Relaxed structures from a DFT study of these cases:
- a C vacancy with N in place of Si beside it near the interface of SiO2 on the polar faces of 4H-SiC
- a C vacancy near the interface of SiO2 on the polar faces of 4H-SiC

They can include metastable forms and reference structures, such as a clean host or a free molecule. Learned potentials proposed many of the starting structures, and made any amorphous part.

A periodic cell (C90H8NO63Si119, charge -2, net moment 1 μB), relaxed in HSE06:
281
Lattice="11.0972 0 0 -0.4268 11.089 0 -0.8096 0.6209 25.9901" pbc="T T T"
C 4.066 4.636 0.509
C 3.173 7.627 0.632
C 7.971 1.048 0.736
C 4.942 1.635 0.65
C 0.976 5.301 0.731
C 6.162 6.864 0.705
C 8.279 9.033 0.708
C 10.858 0.113 0.772
C 1.893 2.382 0.766
C 10.021 3.054 0.794
C 7.039 3.892 0.781
C 9.19 6.07 0.809
C 0.187 8.29 0.809
C 5.313 9.818 0.783
C 2.324 10.562 0.765
Si 2.758 5.854 1.187
Si 3.634 2.897 1.25
Si 5.745 5.13 1.308
Si 4.884 8.088 1.345
Si 7.039 10.329 1.291
Si 1.467 0.663 1.397
Si 6.606 2.177 1.366
Si 0.614 3.579 1.4
Si 8.743 4.323 1.402
Si 7.86 7.323 1.363
Si 1.898 8.82 1.357
Si 9.988 9.501 1.393
Si 4.043 11.043 1.376
Si 9.639 1.365 1.51
Si -0.22 6.585 1.45
C 2.758 5.846 3.122
C 6.604 2.152 3.235
C 3.629 2.899 3.161
C 5.735 5.113 3.195
C 7.882 7.321 3.236
C 4.886 8.071 3.213
C 1.909 8.806 3.23
C 7.04 10.315 3.194
C 4.043 11.035 3.239
C 1.475 0.668 3.263
C 9.612 1.386 3.331
C 0.624 3.609 3.264
C 8.743 4.362 3.26
C -0.215 6.572 3.295
C 10.005 9.522 3.264
Si 2.347 4.128 3.826
Si 4.456 6.343 3.835
Si 6.596 8.575 3.848
Si 6.175 0.432 3.884
Si 3.195 1.175 3.871
Si 0.218 1.894 3.934
Si 8.31 2.635 3.899
Si 5.321 3.386 3.855
Si 10.45 4.843 3.906
Si 7.444 5.594 3.866
Si 1.505 7.074 3.863
Si 9.588 7.805 3.9
Si 3.613 9.305 3.875
Si 0.627 10.027 3.893
Si 8.73 10.753 3.913
C 8.313 2.636 5.747
C 5.325 3.383 5.732
C 2.348 4.131 5.715
C 7.449 5.597 5.748
C 4.463 6.344 5.728
C 1.501 7.075 5.749
C 6.596 8.568 5.736
C 3.613 9.3 5.738
C 6.174 0.421 5.751
C 3.191 1.17 5.75
C 0.209 1.896 5.797
C 10.45 4.85 5.775
C 9.591 7.808 5.773
C 0.629 10.03 5.777
C 8.729 10.756 5.781
Si 1.498 0.672 6.413
Si 9.578 1.403 6.397
Si 6.592 2.138 6.428
Si 3.632 2.883 6.376
Si 0.653 3.627 6.387
Si 8.731 4.352 6.388
Si 5.735 5.104 6.369
Si 2.773 5.841 6.387
Si -0.207 6.578 6.378
Si 7.867 7.33 6.368
Si 4.885 8.076 6.381
Si 1.925 8.804 6.402
Si 10.016 9.537 6.406
Si 7.009 10.291 6.407
Si 4.045 11.033 6.451
C 6.674 2.17 8.21
C 3.495 3.011 8.201
C 5.743 5.114 8.245
C -0.205 6.584 8.25
C 7.87 7.339 8.239
C 4 10.934 8.242
C 1.484 0.662 8.293
C 9.588 1.382 8.265
C 0.646 3.625 8.263
C 8.743 4.38 8.262
C 2.77 5.852 8.284
C 4.904 8.059 8.272
C 1.892 8.793 8.288
C 10.013 9.535 8.284
C 7.012 10.288 8.285
Si 10.035 3.104 8.837
Si 6.975 3.806 8.816
Si 9.171 6.117 8.817
Si 7.816 0.962 8.883
Si 1.934 2.38 8.917
Si 4.062 4.598 8.909
Si 1.065 5.343 8.9
Si 6.168 6.831 8.877
Si 3.197 7.582 8.902
Si 0.204 8.302 8.893
Si 8.287 9.063 8.892
Si 5.269 9.847 8.891
Si 2.391 10.544 8.89
Si -0.656 11.271 8.897
C 10.061 3.093 10.706
C 6.965 3.834 10.687
C 9.164 6.12 10.67
C 7.844 0.936 10.82
C 1.942 2.398 10.832
C 4.056 4.581 10.826
C 1.061 5.34 10.815
C 6.167 6.841 10.783
C 3.201 7.566 10.818
C 0.201 8.302 10.789
C 8.295 9.053 10.792
C 5.301 9.823 10.822
C 2.346 10.546 10.803
C -0.672 11.279 10.797
Si 8.723 4.344 11.074
N 4.871 1.662 11.178
Si 1.476 0.672 11.397
Si 9.567 1.43 11.432
Si 6.555 2.157 11.442
Si 0.62 3.615 11.441
Si 5.78 5.095 11.378
Si 2.777 5.833 11.438
Si -0.252 6.562 11.381
Si 7.885 7.305 11.372
Si 4.902 8.086 11.444
Si 1.913 8.813 11.403
Si 10.014 9.547 11.381
Si 7.013 10.293 11.418
Si 3.636 2.872 11.515
Si 4.031 11.052 11.475
C 8.742 4.339 12.803
C 1.479 0.68 13.267
C 5.822 5.085 13.271
C -0.279 6.533 13.288
C 7.905 7.273 13.275
C 1.883 8.798 13.288
C 10.019 9.56 13.259
C 7.022 10.284 13.322
C 9.584 1.456 13.423
C 6.632 2.185 13.399
C 0.569 3.627 13.405
C 2.788 5.859 13.352
C 4.921 8.06 13.401
C 4.019 10.975 13.42
C 3.577 2.933 13.488
Si 10.198 4.794 13.825
Si 7.645 5.439 13.778
Si 9.601 7.815 13.83
Si 8.359 2.884 13.864
Si 4.558 6.303 13.906
Si 1.427 7.073 13.876
Si 6.666 8.531 13.943
Si 0.621 10.046 13.871
Si 8.73 10.779 13.913
Si 6.171 0.434 13.959
Si 3.166 1.15 13.964
Si 0.223 1.874 13.977
Si 5.354 3.417 13.962
Si 2.249 4.199 14.037
Si 3.56 9.221 14.024
C 8.733 4.415 15.121
H 1.272 7.14 15.326
O 4.777 6.171 15.549
O 9.544 7.943 15.467
O 0.669 10.209 15.525
O 6.073 0.434 15.587
O 2.948 1.03 15.601
O 5.517 3.638 15.602
O 6.993 8.562 15.584
O 8.738 10.515 15.552
O 0.416 1.654 15.651
O 1.984 4.497 15.662
O 3.325 8.94 15.653
Si 8.49 9.003 16.102
Si 1.521 0.542 16.202
H 8.721 4.462 16.206
Si 5.178 4.927 16.508
Si 6.215 0.756 17.137
H 10.388 1.752 17.055
Si 2.397 5.144 17.085
O 2.434 6.758 17.107
Si 3.072 8.251 17.101
O 7.441 1.783 17.334
O 3.877 4.585 17.409
O 4.882 1.474 17.738
O 6.258 5.294 17.654
O 8.746 8.947 17.677
O 4.526 8.194 17.801
O 1.211 11.494 17.811
O 10.019 1.571 17.931
O 6.056 10.424 17.882
O 2.083 9.101 18.068
O 1.506 4.6 18.327
Si 8.608 2.165 18.377
O 8.705 3.786 18.518
Si 5.566 9.079 18.639
O 8.938 6.487 18.714
Si 8.382 7.999 18.921
Si 1.476 10.328 18.925
O 6.773 8.085 19.046
Si 4.546 2.226 19.132
Si 5.863 5.048 19.24
O 2.985 2.611 19.277
O 5.47 3.496 19.416
Si 8.681 5.081 19.487
Si 1.884 3.722 19.645
H 4.818 5.944 19.725
O 0.073 10.024 19.658
O 8.19 1.464 19.775
O 4.853 9.558 19.995
O 7.205 5.237 20.13
O 0.526 3.023 20.183
O 9.045 8.605 20.25
O 2.509 10.675 20.151
O 4.959 1.172 20.274
O 9.773 4.859 20.65
Si 4.056 10.777 20.666
Si 10.093 9.69 20.812
O 2.438 4.66 20.874
Si 8.68 1.168 21.278
Si -0.515 3.608 21.29
O 9.253 10.98 21.309
O 9.548 2.464 21.73
O 1.058 6.697 21.759
O -0.241 9.005 22.064
O 7.351 0.944 22.194
Si 1.663 5.249 22.178
O 4.52 10.698 22.214
O 0.419 4.221 22.481
Si 0.202 7.632 22.768
Si 5.629 11.54 23.066
O 9.98 6.786 23.218
O 2.542 5.498 23.508
O 5.23 1.584 23.832
O 1.159 7.923 24.039
O 8.848 4.458 24.117
O 4.115 3.703 24.229
O 9.763 2.032 24.33
O 5.075 6.001 24.312
O 3.938 8.19 24.278
O 6.674 8.257 24.293
O 2.378 10.117 24.34
O 8.714 10.384 24.348
O 6.175 10.657 24.284
O 0.006 11.256 24.342
O 2.639 1.578 24.371
Si 9.598 5.876 24.495
Si 3.685 5.177 24.625
Si 4.086 2.209 24.767
Si 5.32 7.519 24.839
Si 2.446 8.568 24.784
Si 7.319 9.681 24.852
Si 1.504 11.325 24.922
Si 9.639 11.631 24.91
Si 8.806 3.122 25.071
O 7.455 2.144 25.346
O -0.09 5.681 25.305
O 8.553 6.761 25.363
H 1.001 3.01 25.663
H 6.261 4.5 25.678
H -0.647 8.865 25.705
H 4.475 10.45 25.682

A periodic cell (C90H8NO63Si119, charge -3), relaxed in HSE06:
281
Lattice="11.0972 0 0 -0.4268 11.089 0 -0.8096 0.6209 25.9901" pbc="T T T"
C 4.065 4.636 0.512
C 3.172 7.628 0.634
C 7.969 1.05 0.741
C 4.942 1.636 0.655
C 0.976 5.302 0.734
C 6.161 6.864 0.709
C 8.278 9.034 0.71
C 10.858 0.115 0.775
C 1.893 2.383 0.769
C 10.021 3.056 0.795
C 7.038 3.893 0.784
C 9.189 6.071 0.811
C 0.186 8.291 0.81
C 5.312 9.82 0.787
C 2.324 10.564 0.768
Si 2.757 5.855 1.196
Si 3.632 2.897 1.263
Si 5.743 5.129 1.319
Si 7.038 10.33 1.299
Si 1.468 0.666 1.407
Si 6.605 2.179 1.376
Si 0.614 3.58 1.407
Si 8.741 4.324 1.409
Si 7.859 7.323 1.37
Si 4.883 8.09 1.353
Si 1.897 8.821 1.364
Si 9.989 9.502 1.4
Si 4.042 11.045 1.386
Si 9.638 1.368 1.516
Si -0.221 6.586 1.455
C 2.757 5.848 3.122
C 6.602 2.153 3.24
C 3.627 2.901 3.166
C 5.733 5.112 3.2
C 7.881 7.321 3.238
C 4.885 8.072 3.216
C 1.908 8.807 3.232
C 7.041 10.316 3.197
C 4.042 11.038 3.244
C 1.477 0.67 3.268
C 9.612 1.387 3.333
C 0.621 3.61 3.264
C 8.742 4.363 3.262
C -0.216 6.573 3.296
C 10.005 9.523 3.266
Si 2.345 4.13 3.841
Si 4.454 6.342 3.844
Si 6.175 0.433 3.894
Si 3.196 1.181 3.892
Si 0.219 1.897 3.943
Si 8.309 2.636 3.907
Si 5.315 3.385 3.876
Si 10.45 4.843 3.913
Si 7.442 5.593 3.874
Si 1.505 7.075 3.871
Si 9.587 7.806 3.906
Si 6.596 8.575 3.855
Si 3.612 9.306 3.884
Si 0.628 10.03 3.901
Si 8.731 10.755 3.919
C 8.315 2.636 5.749
C 5.321 3.378 5.745
C 2.346 4.134 5.711
C 7.447 5.596 5.75
C 4.461 6.342 5.73
C 6.596 8.567 5.737
C 3.614 9.299 5.74
C 6.178 0.417 5.754
C 3.195 1.175 5.763
C 0.211 1.898 5.8
C 10.446 4.852 5.777
C 1.499 7.079 5.751
C 9.59 7.81 5.775
C 0.629 10.033 5.779
C 8.731 10.757 5.783
Si 1.507 0.678 6.423
Si 9.583 1.405 6.404
Si 6.591 2.135 6.443
Si 0.657 3.632 6.397
Si 8.728 4.352 6.395
Si 5.73 5.095 6.378
Si 2.769 5.837 6.397
Si -0.207 6.579 6.382
Si 7.865 7.327 6.372
Si 4.883 8.072 6.387
Si 1.926 8.807 6.408
Si 10.019 9.539 6.41
Si 7.011 10.289 6.411
Si 3.626 2.89 6.459
Si 4.049 11.035 6.465
C 6.707 2.15 8.214
C 3.529 2.978 8.239
C 5.732 5.102 8.247
C 7.869 7.334 8.241
C 4.02 10.905 8.246
C 1.497 0.673 8.296
C 9.603 1.375 8.268
C 0.623 3.628 8.268
C 8.73 4.38 8.267
C 2.766 5.874 8.288
C -0.208 6.587 8.251
C 4.911 8.046 8.274
C 1.892 8.805 8.291
C 10.018 9.536 8.286
C 7.023 10.278 8.286
Si 10.032 3.106 8.833
Si 6.961 3.791 8.813
Si 9.169 6.112 8.814
Si 7.834 0.953 8.879
Si 1.977 2.416 8.888
Si 4.027 4.554 8.881
Si 1.067 5.342 8.891
Si 6.163 6.811 8.873
Si 3.195 7.585 8.896
Si 0.209 8.304 8.889
Si 8.293 9.057 8.889
Si 5.278 9.831 8.886
Si 2.404 10.557 8.885
Si -0.636 11.276 8.893
C 10.058 3.092 10.705
C 6.962 3.83 10.686
C 9.164 6.118 10.669
C 7.852 0.929 10.821
C 1.938 2.402 10.826
C 4.05 4.585 10.821
C 1.06 5.341 10.812
C 6.168 6.836 10.782
C 3.201 7.568 10.817
C 0.204 8.301 10.789
C 8.299 9.048 10.793
C 5.307 9.816 10.823
C 2.35 10.549 10.803
C -0.667 11.277 10.797
Si 8.719 4.34 11.067
N 4.878 1.655 11.183
Si 1.482 0.68 11.386
Si 9.572 1.428 11.425
Si 6.556 2.151 11.429
Si 0.623 3.612 11.429
Si 5.77 5.089 11.366
Si 2.779 5.831 11.427
Si -0.25 6.56 11.374
Si 7.885 7.301 11.366
Si 4.904 8.082 11.437
Si 1.916 8.816 11.396
Si 10.018 9.546 11.376
Si 7.017 10.289 11.413
Si 3.636 2.871 11.481
Si 4.036 11.05 11.462
C 8.741 4.338 12.799
C 1.481 0.679 13.264
C 5.821 5.083 13.268
C 2.787 5.859 13.349
C -0.279 6.532 13.286
C 7.905 7.271 13.274
C 1.884 8.798 13.286
C 10.02 9.559 13.258
C 7.024 10.281 13.322
C 9.586 1.454 13.423
C 6.634 2.182 13.396
C 0.569 3.628 13.404
C 4.921 8.056 13.401
C 4.021 10.972 13.417
C 3.579 2.931 13.48
Si 10.199 4.792 13.818
Si 7.642 5.436 13.771
Si 9.601 7.812 13.823
Si 6.173 0.432 13.95
Si 8.359 2.882 13.857
Si 5.352 3.413 13.95
Si 4.556 6.299 13.898
Si 1.428 7.072 13.87
Si 6.666 8.528 13.938
Si 0.623 10.047 13.865
Si 8.732 10.779 13.907
Si 3.168 1.151 13.954
Si 0.225 1.875 13.97
Si 2.252 4.195 14.024
Si 3.561 9.22 14.016
C 8.734 4.414 15.116
H 1.273 7.141 15.322
O 4.774 6.167 15.547
O 9.545 7.94 15.465
O 0.671 10.207 15.524
O 6.077 0.43 15.584
O 2.952 1.029 15.597
O 5.515 3.631 15.597
O 6.993 8.56 15.584
O 8.739 10.514 15.551
O 0.418 1.655 15.651
O 1.992 4.492 15.659
O 3.328 8.94 15.652
Si 8.491 9.001 16.092
Si 1.524 0.543 16.191
H 8.723 4.461 16.201
Si 5.179 4.921 16.496
H 10.392 1.745 17.048
Si 6.211 0.756 17.129
Si 2.403 5.141 17.077
O 2.438 6.756 17.112
Si 3.074 8.249 17.094
O 7.433 1.788 17.341
O 3.883 4.584 17.412
O 6.263 5.287 17.645
O 4.877 1.472 17.733
O 8.747 8.945 17.672
O 4.525 8.195 17.802
O 1.215 11.493 17.806
O 10.015 1.562 17.922
O 6.053 10.427 17.885
O 2.084 9.097 18.068
O 1.512 4.6 18.324
Si 8.609 2.162 18.372
O 8.713 3.782 18.521
Si 5.567 9.08 18.636
O 8.938 6.486 18.714
Si 8.383 7.999 18.914
Si 1.48 10.328 18.917
O 6.775 8.087 19.044
Si 4.545 2.225 19.126
Si 5.862 5.045 19.228
O 2.985 2.61 19.28
O 5.47 3.493 19.414
Si 8.68 5.079 19.485
Si 1.885 3.725 19.641
H 4.819 5.943 19.714
O 0.077 10.026 19.658
O 8.195 1.46 19.774
O 4.857 9.556 19.996
O 7.202 5.234 20.123
O 2.512 10.674 20.146
O 0.525 3.027 20.178
O 9.048 8.605 20.243
O 4.962 1.171 20.269
O 9.769 4.86 20.653
Si 4.058 10.777 20.663
Si -1.001 9.688 20.809
O 2.438 4.661 20.873
Si 8.681 1.166 21.277
Si -0.515 3.609 21.288
O 9.254 10.977 21.308
O 9.551 2.462 21.727
O 1.057 6.693 21.761
O -0.24 9 22.06
O 7.35 0.946 22.191
Si 1.665 5.247 22.181
O 4.521 10.702 22.212
O 0.42 4.218 22.479
Si 0.202 7.629 22.771
Si 5.628 11.542 23.068
O 9.98 6.785 23.219
O 2.544 5.495 23.509
O 5.228 1.586 23.831
O 1.162 7.923 24.037
O 8.85 4.457 24.115
O 4.115 3.703 24.231
O 9.759 2.031 24.33
O 5.071 6.005 24.312
O 3.938 8.194 24.279
O 6.67 8.26 24.294
O 2.373 10.118 24.34
O 8.713 10.386 24.35
O 6.177 10.658 24.281
O 0.006 11.261 24.343
O 2.642 1.578 24.371
Si 9.596 5.875 24.5
Si 3.684 5.176 24.634
Si 4.086 2.211 24.775
Si 5.318 7.521 24.846
Si 2.446 8.57 24.791
Si 7.318 9.682 24.858
Si 1.503 11.328 24.93
Si 9.639 11.633 24.917
Si 8.805 3.122 25.077
O 7.453 2.147 25.347
O -0.089 5.686 25.304
O 8.548 6.759 25.362
H 1.002 3.011 25.666
H 6.259 4.5 25.681
H -0.648 8.868 25.706
H 4.472 10.453 25.686

A periodic cell (C90H8NO63Si119, charge -3), relaxed in HSE06:
281
Lattice="11.0972 0 0 -0.4268 11.089 0 -0.8096 0.6209 25.9901" pbc="T T T"
C 4.059 4.64 0.506
C 3.167 7.631 0.633
C 7.968 1.055 0.742
C 4.941 1.639 0.656
C 0.972 5.306 0.731
C 6.156 6.869 0.708
C 8.274 9.04 0.707
C 10.854 0.121 0.777
C 1.891 2.386 0.769
C 10.019 3.059 0.8
C 7.036 3.897 0.783
C 9.187 6.075 0.81
C 0.185 8.297 0.811
C 5.309 9.825 0.786
C 2.322 10.568 0.771
Si 2.752 5.857 1.19
Si 3.63 2.902 1.252
Si 5.738 5.134 1.309
Si 4.878 8.095 1.347
Si 7.037 10.334 1.294
Si 1.463 0.669 1.402
Si 6.603 2.183 1.37
Si 0.613 3.585 1.405
Si 8.74 4.327 1.408
Si 7.857 7.329 1.362
Si 1.897 8.826 1.364
Si 9.984 9.507 1.396
Si 4.04 11.05 1.381
Si 9.636 1.373 1.518
Si -0.223 6.592 1.451
C 2.754 5.849 3.125
C 6.599 2.157 3.24
C 3.626 2.904 3.164
C 5.73 5.118 3.195
C 7.88 7.326 3.232
C 4.881 8.081 3.216
C 1.91 8.812 3.239
C 7.039 10.32 3.197
C 4.04 11.043 3.247
C 1.474 0.674 3.267
C 9.607 1.395 3.34
C 0.626 3.615 3.267
C 8.741 4.363 3.266
C -0.217 6.579 3.292
C 10.003 9.527 3.264
Si 2.348 4.131 3.84
Si 4.451 6.351 3.835
Si 6.177 0.437 3.884
Si 3.191 1.185 3.877
Si 0.216 1.902 3.94
Si 8.3 2.638 3.913
Si 5.315 3.392 3.862
Si 10.452 4.851 3.906
Si 7.442 5.602 3.869
Si 1.501 7.078 3.869
Si 9.585 7.81 3.907
Si 6.597 8.577 3.852
Si 3.613 9.315 3.886
Si 0.622 10.032 3.901
Si 8.731 10.757 3.92
C 5.318 3.385 5.74
C 2.353 4.131 5.735
C 7.448 5.602 5.739
C 4.455 6.355 5.716
C 1.499 7.08 5.748
C 6.597 8.569 5.733
C 6.176 0.424 5.756
C 3.191 1.18 5.763
C 0.21 1.904 5.794
C 8.297 2.635 5.773
C 10.454 4.856 5.763
C 9.589 7.813 5.774
C 3.615 9.313 5.764
C 0.626 10.036 5.779
C 8.73 10.761 5.781
Si 1.488 0.677 6.426
Si 9.584 1.405 6.41
Si 6.587 2.143 6.425
Si 3.625 2.899 6.411
Si 0.647 3.635 6.4
Si 8.737 4.364 6.387
Si 5.73 5.12 6.368
Si 2.772 5.851 6.399
Si -0.212 6.582 6.391
Si 7.868 7.328 6.389
Si 4.894 8.073 6.391
Si 1.915 8.805 6.408
Si 10.012 9.539 6.424
Si 7.02 10.283 6.419
Si 4.049 11.038 6.417
C 9.588 1.405 8.247
C 8.753 4.36 8.223
C 5.719 5.126 8.21
C -0.204 6.588 8.249
C 7.87 7.331 8.247
C 1.487 0.677 8.295
C 6.579 2.135 8.284
C 3.625 2.891 8.292
C 0.656 3.636 8.258
C 2.769 5.85 8.279
C 4.899 8.071 8.269
C 1.916 8.805 8.28
C 10.015 9.544 8.289
C 7.019 10.283 8.274
C 4.046 11.035 8.294
Si 1.919 2.41 8.943
Si 10.039 3.112 8.864
Si 7.003 3.888 8.872
Si 4.059 4.614 8.924
Si 1.063 5.352 8.922
Si 9.165 6.101 8.854
Si 6.173 6.819 8.921
Si 3.204 7.573 8.926
Si 0.203 8.309 8.915
Si 8.294 9.055 8.934
Si 5.328 9.8 8.931
Si 2.345 10.534 8.932
Si -0.669 11.283 8.936
Si 7.888 0.924 8.992
Si 4.893 1.664 8.998
C 7.025 4.035 10.602
N 4.632 1.589 10.749
C 10.063 3.099 10.709
C 9.206 6.115 10.687
C 8.01 0.81 10.762
C 1.91 2.424 10.835
C 4.067 4.59 10.816
C 1.075 5.348 10.817
C 6.154 6.862 10.806
C 3.21 7.569 10.819
C 0.214 8.304 10.79
C 8.306 9.01 10.81
C 5.319 9.831 10.818
C 2.348 10.515 10.807
C -0.623 11.28 10.809
Si 8.693 4.332 11.1
Si 1.492 0.677 11.406
Si 9.546 1.421 11.434
Si 5.828 5.06 11.395
Si 2.796 5.83 11.443
Si -0.239 6.568 11.391
Si 7.9 7.277 11.386
Si 1.912 8.803 11.412
Si 10.017 9.554 11.389
Si 7.056 10.335 11.427
Si 4.042 11.056 11.446
Si 3.638 2.872 11.464
Si 0.6 3.623 11.454
Si 4.919 8.101 11.458
C 8.753 4.317 12.829
C 1.499 0.683 13.267
C 5.842 5.081 13.305
C 2.813 5.86 13.346
C -0.258 6.535 13.284
C 7.924 7.264 13.283
C 1.902 8.803 13.286
C 10.036 9.559 13.264
C 7.042 10.278 13.329
C 9.604 1.454 13.425
C 3.628 2.911 13.423
C 0.593 3.634 13.411
C 4.936 8.075 13.397
C 4.05 11.018 13.371
C 6.673 2.162 13.797
Si 10.205 4.791 13.841
Si 7.671 5.427 13.803
Si 9.617 7.81 13.83
Si 3.191 1.161 13.938
Si 8.332 2.855 13.893
Si 4.586 6.311 13.91
Si 1.445 7.071 13.866
Si 6.691 8.537 13.935
Si 0.634 10.051 13.867
Si 8.738 10.788 13.914
Si 6.215 0.457 14.006
Si 0.226 1.878 13.967
Si 5.409 3.385 14.012
Si 2.292 4.186 14.008
Si 3.585 9.248 14.002
C 8.795 4.458 15.149
H 1.29 7.143 15.312
O 9.572 7.943 15.473
O 0.695 10.217 15.524
O 2.968 1.048 15.581
O 0.43 1.664 15.649
O 4.75 6.271 15.57
O 7.01 8.534 15.583
O 3.332 8.967 15.64
O 8.755 10.503 15.561
O 5.564 11.213 15.633
O 5.332 3.725 15.658
O 2.079 4.48 15.655
Si 8.498 8.989 16.093
Si 1.542 0.56 16.18
H 8.808 4.552 16.231
Si 5.133 5.03 16.539
H 10.364 1.709 17.015
Si 6.183 0.647 17.114
Si 2.381 5.183 17.079
O 2.358 6.8 17.098
Si 3.065 8.267 17.075
O 7.397 1.703 17.295
O 3.867 4.747 17.522
O 4.857 1.398 17.714
O 6.25 5.356 17.675
O 8.716 8.916 17.681
O 1.642 0.429 17.8
O 4.508 8.173 17.807
O 9.987 1.545 17.893
O 6.06 10.395 17.997
O 2.099 9.131 18.061
Si 8.562 2.121 18.317
O 1.473 4.593 18.3
O 8.655 3.742 18.482
O 8.912 6.448 18.702
Si 5.542 9.034 18.68
Si 8.36 7.96 18.914
Si 1.472 10.348 18.904
Si 4.556 2.191 19.084
O 6.754 8.046 19.1
O 3.002 2.615 19.243
Si 5.854 5.024 19.239
O 5.495 3.453 19.35
Si 8.657 5.032 19.452
Si 1.887 3.712 19.601
O 0.065 10.026 19.636
O 8.176 1.443 19.747
H 4.82 5.883 19.807
O 4.794 9.494 20.035
O 7.201 5.184 20.139
O 0.548 2.986 20.162
O 9.061 8.555 20.237
O 2.482 10.691 20.157
O 4.958 1.15 20.253
O 9.772 4.808 20.601
Si 4.035 10.764 20.654
O 2.428 4.651 20.847
Si 10.087 9.667 20.779
Si 8.671 1.144 21.239
Si -0.51 3.57 21.247
O 9.224 10.941 21.287
O 9.562 2.422 21.709
O 1.055 6.685 21.754
O -0.238 9.001 22.046
O 7.348 0.94 22.181
Si 1.653 5.228 22.15
O 4.5 10.711 22.213
O 0.407 4.203 22.451
Si 0.202 7.63 22.751
Si 5.623 11.541 23.047
O 9.981 6.788 23.217
O 2.531 5.471 23.492
O 5.237 1.584 23.839
O 1.158 7.921 24.029
O 8.84 4.464 24.123
O 4.128 3.705 24.241
O 9.763 2.041 24.336
O 5.062 6.009 24.311
O 3.932 8.199 24.282
O 6.67 8.259 24.3
O 2.37 10.121 24.346
O 6.171 10.658 24.271
O 2.642 1.583 24.378
O 8.712 10.391 24.355
O 0.003 11.266 24.351
Si 9.597 5.88 24.492
Si 3.673 5.177 24.614
Si 4.092 2.209 24.769
Si 5.312 7.525 24.84
Si 2.437 8.57 24.782
Si 7.312 9.689 24.849
Si 1.502 11.332 24.927
Si 9.635 11.64 24.913
Si 8.804 3.128 25.075
O -0.092 5.681 25.306
O 7.455 2.15 25.353
O 8.554 6.765 25.364
H 0.998 3.015 25.666
H 6.257 4.503 25.68
H -0.643 8.876 25.708
H 4.472 10.461 25.685
